Relaxed crystal structures

Cu2Be2GeO5 (R-3m), relaxed in r2SCAN:
{"group": "R-3m", "cell": {"a": 2.757, "c": 50.144}, "sites": [["Cu", "6c", 0, 0, 0.1411], ["Be", "6c", 0, 0, 0.2544], ["Ge", "3a", 0, 0, 0], ["O", "3b", 0, 0, 0.5], ["O", "6c", 0, 0, 0.3135], ["O", "6c", 0, 0, 0.412]]}

Cu2Be2GeO5 (Ibam), relaxed in r2SCAN:
{"group": "Ibam", "cell": {"a": 5.634, "b": 27.306, "c": 5.622}, "sites": [["Cu", "4c", 0, 0, 0], ["Cu", "4d", 0.5, 0, 0], ["Cu", "8j", 0.2538, 0.25, 0], ["Ge", "8j", 0.2546, 0.1019, 0], ["Be", "8j", 0.7569, 0.1022, 0], ["Be", "8g", 0, 0.1745, 0.25], ["O", "8j", 0.9917, 0.0667, 0], ["O", "8j", 0.5192, 0.0682, 0], ["O", "16k", 0.233, 0.1374, 0.2614], ["O", "8j", 0.0043, 0.2054, 0]]}

Cu2Be2GeO5 (P1), relaxed in r2SCAN:
{"group": "P1", "cell": {"a": 4.415, "b": 5.591, "c": 30.411, "alpha": 87.35, "beta": 92.23, "gamma": 90}, "sites": [["Ge", "1a", 0.5, 0.25, 0], ["Ge", "1a", 0.5, 0.734, 0], ["Ge", "1a", 0.0238, 0.9731, 0.0754], ["Ge", "1a", 0.0216, 0.4733, 0.0743], ["Ge", "1a", 0.5431, 0.2049, 0.1486], ["Ge", "1a", 0.5431, 0.7044, 0.1486], ["Ge", "1a", 0.0651, 0.936, 0.2227], ["Ge", "1a", 0.0654, 0.436, 0.2228], ["Be", "1a", 0.6503, 0.9244, 0.2755], ["Be", "1a", 0.6504, 0.4245, 0.2755], ["Be", "1a", 0.1741, 0.9114, 0.3226], ["Be", "1a", 0.1741, 0.4117, 0.3227], ["Be", "1a", 0.6782, 0.155, 0.3494], ["Be", "1a", 0.6775, 0.655, 0.3496], ["Be", "1a", 0.1961, 0.1423, 0.3995], ["Be", "1a", 0.1942, 0.6423, 0.3995], ["Be", "1a", 0.6978, 0.8884, 0.4244], ["Be", "1a", 0.6978, 0.3837, 0.4244], ["Be", "1a", 0.2178, 0.8817, 0.4766], ["Be", "1a", 0.2178, 0.3643, 0.4766], ["Be", "1a", 0.7111, 0.1167, 0.5016], ["Be", "1a", 0.6931, 0.619, 0.4925], ["Be", "1a", 0.9624, 0.5061, 0.9436], ["Be", "1a", 0.9291, 0.0005, 0.966], ["O", "1a", 0.2834, -0.0007, 0.971], ["O", "1a", 0.2823, 0.4986, 0.9736], ["O", "1a", 0.7177, 0.9854, 0.0262], ["O", "1a", 0.7025, 0.4843, 0.0308], ["O", "1a", 0.2135, 0.2273, 0.0465], ["O", "1a", 0.2135, 0.7334, 0.0465], ["O", "1a", 0.8313, 0.2154, 0.1024], ["O", "1a", 0.8313, 0.7171, 0.1024], ["O", "1a", 0.3361, 0.9616, 0.1208], ["O", "1a", 0.3356, 0.4617, 0.1204], ["O", "1a", 0.75, 0.9478, 0.1759], ["O", "1a", 0.7502, 0.4478, 0.1758], ["O", "1a", 0.2508, 0.1933, 0.1947], ["O", "1a", 0.2508, 0.6929, 0.1947], ["O", "1a", 0.8126, 0.1797, 0.2485], ["O", "1a", 0.8126, 0.6794, 0.2486], ["O", "1a", 0.3016, 0.9238, 0.2728], ["O", "1a", 0.3017, 0.4237, 0.2728], ["O", "1a", 0.7955, 0.9113, 0.3244], ["O", "1a", 0.7956, 0.4112, 0.3245], ["O", "1a", 0.3022, 0.1552, 0.3481], ["O", "1a", 0.3015, 0.6552, 0.348], ["O", "1a", 0.8162, 0.1421, 0.4003], ["O", "1a", 0.8147, 0.6422, 0.4003], ["O", "1a", 0.3223, 0.8851, 0.4235], ["O", "1a", 0.3223, 0.3875, 0.4235], ["O", "1a", 0.8363, 0.8703, 0.4767], ["O", "1a", 0.8363, 0.3756, 0.4767], ["O", "1a", 0.3533, 0.1179, 0.4969], ["O", "1a", 0.3418, 0.6173, 0.4992], ["O", "1a", 0.784, 0.2533, 0.9567], ["O", "1a", 0.784, 0.7524, 0.9567], ["O", "1a", 0.8505, 0.1034, 0.5546], ["O", "1a", 0.4435, 0.5914, 0.6023], ["O", "1a", 0.3217, 0.0774, 0.6607], ["O", "1a", 0.8527, 0.5714, 0.6848], ["O", "1a", 0.9194, 0.0505, 0.7659], ["O", "1a", 0.3897, 0.5466, 0.7815], ["O", "1a", 0.5205, 0.0286, 0.8539], ["O", "1a", 0.022, 0.5195, 0.8903], ["Cu", "1a", 0.6673, 0.3509, 0.5813], ["Cu", "1a", 0.6673, 0.8425, 0.5814], ["Cu", "1a", 0.5902, 0.3166, 0.677], ["Cu", "1a", 0.5902, 0.8301, 0.677], ["Cu", "1a", 0.6551, 0.301, 0.7721], ["Cu", "1a", 0.6551, 0.7969, 0.7722], ["Cu", "1a", 0.7862, 0.2783, 0.8654], ["Cu", "1a", 0.7862, 0.7732, 0.8654], ["Cu", "1a", 0.1317, 0.0911, 0.6042], ["Cu", "1a", 0.1157, 0.5828, 0.6388], ["Cu", "1a", 0.1102, 0.0642, 0.7126], ["Cu", "1a", 0.1264, 0.5591, 0.7326], ["Cu", "1a", 0.1962, 0.0387, 0.8133], ["Cu", "1a", 0.2417, 0.5325, 0.8384], ["Cu", "1a", 0.1131, 0.6032, 0.5558], ["Cu", "1a", 0.3573, 0.0149, 0.9086]]}

Cu2Be2GeO5 (Cmc21), relaxed in r2SCAN:
{"group": "Cmc2_1", "cell": {"a": 15.099, "b": 5.319, "c": 4.763}, "sites": [["Ge", "4a", 0, 0.1617, 0.5], ["Cu", "8b", 0.1259, 0.6236, 0.4548], ["Be", "8b", 0.2113, 0.1443, 0.4793], ["O", "4a", 0, 0.1582, 0.8748], ["O", "8b", 0.1039, 0.7364, 0.8918], ["O", "8b", 0.2218, 0.1375, 0.8292]]}

Cu2Be2GeO5 (P2/c), relaxed in r2SCAN:
{"group": "P2/n", "cell": {"a": 4.071, "b": 51.4, "c": 4.047, "beta": 89.98}, "sites": [["Cu", "2a", 0, 0, 0], ["Cu", "4g", 0.4886, 0.3681, -0.0111], ["Cu", "4g", 0.4993, 0.4109, 0.5006], ["Cu", "4g", 0.4998, 0.4555, -0.0002], ["Cu", "2c", 0, 0.5, 0], ["Ge", "2e", 0.25, 0.0537, 0.25], ["Ge", "2e", 0.75, 0.1288, 0.75], ["Ge", "2e", 0.25, 0.2039, 0.25], ["Ge", "2e", 0.75, 0.2788, 0.75], ["Be", "2e", 0.75, 0.0537, 0.75], ["Be", "2e", 0.25, 0.1287, 0.25], ["Be", "2e", 0.75, 0.2038, 0.75], ["Be", "2e", 0.25, 0.2791, 0.25], ["Be", "2f", 0.75, 0.0912, 0.25], ["Be", "2f", 0.25, 0.1662, 0.75], ["Be", "2f", 0.75, 0.2413, 0.25], ["Be", "2f", 0.25, 0.3165, 0.75], ["O", "4g", 0.5022, 0.0359, 0.5228], ["O", "4g", 0.5335, 0.0721, 0.0118], ["O", "4g", 0.5167, 0.1109, 0.4608], ["O", "4g", 0.4617, 0.1469, 0.9836], ["O", "4g", 0.4835, 0.186, 0.5389], ["O", "4g", 0.5384, 0.222, 0.0162], ["O", "4g", 0.5159, 0.2611, 0.4602], ["O", "4g", 0.4633, 0.2972, 0.9824], ["O", "2f", 0.25, 0.3445, 0.75], ["O", "2f", 0.75, 0.3887, 0.25], ["O", "2f", 0.25, 0.4333, 0.75], ["O", "2f", 0.75, 0.4778, 0.25]]}

Cu2Be2GeO5 (Cc), relaxed in r2SCAN:
{"group": "Cc", "cell": {"a": 4.597, "b": 61.77, "c": 5.734, "beta": 89.95}, "sites": [["Ge", "4a", 0.0001, 0.2765, 0.2497], ["Ge", "4a", 0.5, 0.3028, 0.75], ["Ge", "4a", 0.0018, 0.3558, 0.2495], ["Ge", "4a", 0.5016, 0.3819, 0.7485], ["Be", "4a", 0.0019, 0.2757, 0.7528], ["Be", "4a", 0.502, 0.3036, 0.2527], ["Be", "4a", 0.0044, 0.355, 0.7536], ["Be", "4a", 0.5028, 0.3828, 0.2538], ["Be", "4a", 0.4995, 0.2639, 0.5028], ["Be", "4a", 0.5004, 0.3431, 0.5027], ["Be", "4a", -0.0007, 0.3155, 0.0029], ["Be", "4a", 0.0037, 0.3954, 0.0056], ["O", "4a", 0.38, 0.2783, 0.283], ["O", "4a", 0.3823, 0.3573, 0.2793], ["O", "4a", 0.3537, 0.2766, 0.7223], ["O", "4a", 0.356, 0.3555, 0.7253], ["O", "4a", 0.8799, 0.301, 0.7832], ["O", "4a", 0.8827, 0.3806, 0.7845], ["O", "4a", 0.8538, 0.3027, 0.2223], ["O", "4a", 0.8568, 0.3822, 0.2234], ["O", "4a", 0.3514, 0.3126, 0.0123], ["O", "4a", 0.3562, 0.3925, 0.0111], ["O", "4a", 0.4231, 0.3176, 0.4934], ["O", "4a", 0.4127, 0.3955, 0.4912], ["O", "4a", 0.8517, 0.2667, 0.5122], ["O", "4a", 0.8528, 0.3462, 0.5126], ["O", "4a", 0.9221, 0.2617, 0.9936], ["O", "4a", 0.921, 0.3411, 0.9936], ["O", "4a", 0.9266, 0.4213, -0.001], ["O", "4a", 0.4984, 0.4415, 0.5005], ["O", "4a", 0.3992, 0.4711, 0.0116], ["O", "4a", 0.899, 0.4818, 0.5119], ["Cu", "4a", 0.7242, 0.4326, 0.2538], ["Cu", "4a", 0.7335, 0.433, 0.7424], ["Cu", "4a", 0.6494, 0.4776, 0.2587], ["Cu", "4a", 0.6499, 0.4776, 0.7651], ["Cu", "4a", 0.1793, 0.4456, 0.0076], ["Cu", "4a", 0.1852, 0.4606, 0.5092], ["Cu", "4a", 0.1476, 0.4946, 0.0119], ["Cu", "4a", 0.1515, 0.4211, 0.4874]]}

Cu2Be2GeO5 (P-1), relaxed in r2SCAN:
{"group": "P-1", "cell": {"a": 5.61, "b": 5.6, "c": 13.762, "alpha": 91.84, "beta": 78.05, "gamma": 96.23}, "sites": [["Cu", "1a", 0, 0, 0], ["Cu", "1c", 0, 0.5, 0], ["Cu", "2i", 0.4803, 0.2505, -0.001], ["Cu", "1b", 0, 0, 0.5], ["Cu", "1g", 0, 0.5, 0.5], ["Cu", "2i", 0.498, 0.2486, 0.5005], ["Ge", "2i", 0.1566, 0.8806, 0.2001], ["Ge", "2i", 0.646, 0.3557, 0.2004], ["Be", "2i", 0.6572, 0.858, 0.2021], ["Be", "2i", 0.144, 0.3782, 0.201], ["Be", "2i", 0.8264, 0.1218, 0.349], ["Be", "2i", 0.8264, 0.621, 0.3491], ["O", "2i", 0.93, 0.8697, 0.1275], ["O", "2i", 0.9457, 0.3702, 0.1271], ["O", "2i", 0.4564, 0.8625, 0.1327], ["O", "2i", 0.4151, 0.357, 0.1318], ["O", "2i", 0.0988, 0.1424, 0.2731], ["O", "2i", 0.0965, 0.6194, 0.2728], ["O", "2i", 0.6318, 0.6201, 0.2731], ["O", "2i", 0.6297, 0.0981, 0.2733], ["O", "2i", 0.7965, 0.8733, 0.4131], ["O", "2i", 0.7908, 0.3726, 0.4139]]}

Cu2Be2GeO5 (P21/m), relaxed in r2SCAN:
{"group": "P2_1/m", "cell": {"a": 6.736, "b": 2.791, "c": 19.251, "beta": 90.58}, "sites": [["Cu", "2e", 0.0658, 0.25, 0.1565], ["Cu", "2e", 0.2401, 0.25, 0.8135], ["Cu", "2e", 0.4052, 0.25, 0.2347], ["Cu", "2e", 0.9052, 0.25, 0.7346], ["Be", "2e", 0.0888, 0.25, 0.4], ["Be", "2e", 0.5768, 0.25, 0.8986], ["Be", "2e", 0.583, 0.25, 0.6366], ["Be", "2e", 0.745, 0.25, 0.3215], ["Ge", "2e", 0.1937, 0.25, 0.98], ["Ge", "2e", 0.7, 0.25, 0.4738], ["O", "2e", 0.1816, 0.25, 0.4799], ["O", "2e", 0.1935, 0.25, 0.7202], ["O", "2e", 0.3394, 0.25, 0.9022], ["O", "2e", 0.3521, 0.25, 0.1414], ["O", "2e", 0.4814, 0.25, 0.556], ["O", "2e", 0.4994, 0.25, 0.3267], ["O", "2e", 0.6817, 0.25, 0.9747], ["O", "2e", 0.8206, 0.25, 0.6348], ["O", "2e", 0.8471, 0.25, 0.3969], ["O", "2e", 0.9801, 0.25, 0.0539]]}

Cu2Be2GeO5 (P21/m), relaxed in r2SCAN+rVV10:
{"group": "P2_1/m", "cell": {"a": 6.713, "b": 2.784, "c": 19.208, "beta": 90.47}, "sites": [["Cu", "2e", 0.0645, 0.25, 0.1565], ["Cu", "2e", 0.241, 0.25, 0.8133], ["Cu", "2e", 0.4058, 0.25, 0.2346], ["Cu", "2e", 0.9043, 0.25, 0.7348], ["Be", "2e", 0.0882, 0.25, 0.3999], ["Be", "2e", 0.5774, 0.25, 0.8985], ["Be", "2e", 0.5832, 0.25, 0.6366], ["Be", "2e", 0.7451, 0.25, 0.3215], ["Ge", "2e", 0.1939, 0.25, 0.98], ["Ge", "2e", 0.6997, 0.25, 0.4743], ["O", "2e", 0.1807, 0.25, 0.4798], ["O", "2e", 0.193, 0.25, 0.7201], ["O", "2e", 0.3397, 0.25, 0.9019], ["O", "2e", 0.3511, 0.25, 0.1414], ["O", "2e", 0.4826, 0.25, 0.5558], ["O", "2e", 0.4993, 0.25, 0.3267], ["O", "2e", 0.6808, 0.25, 0.9749], ["O", "2e", 0.8211, 0.25, 0.635], ["O", "2e", 0.8465, 0.25, 0.397], ["O", "2e", 0.9805, 0.25, 0.054]]}
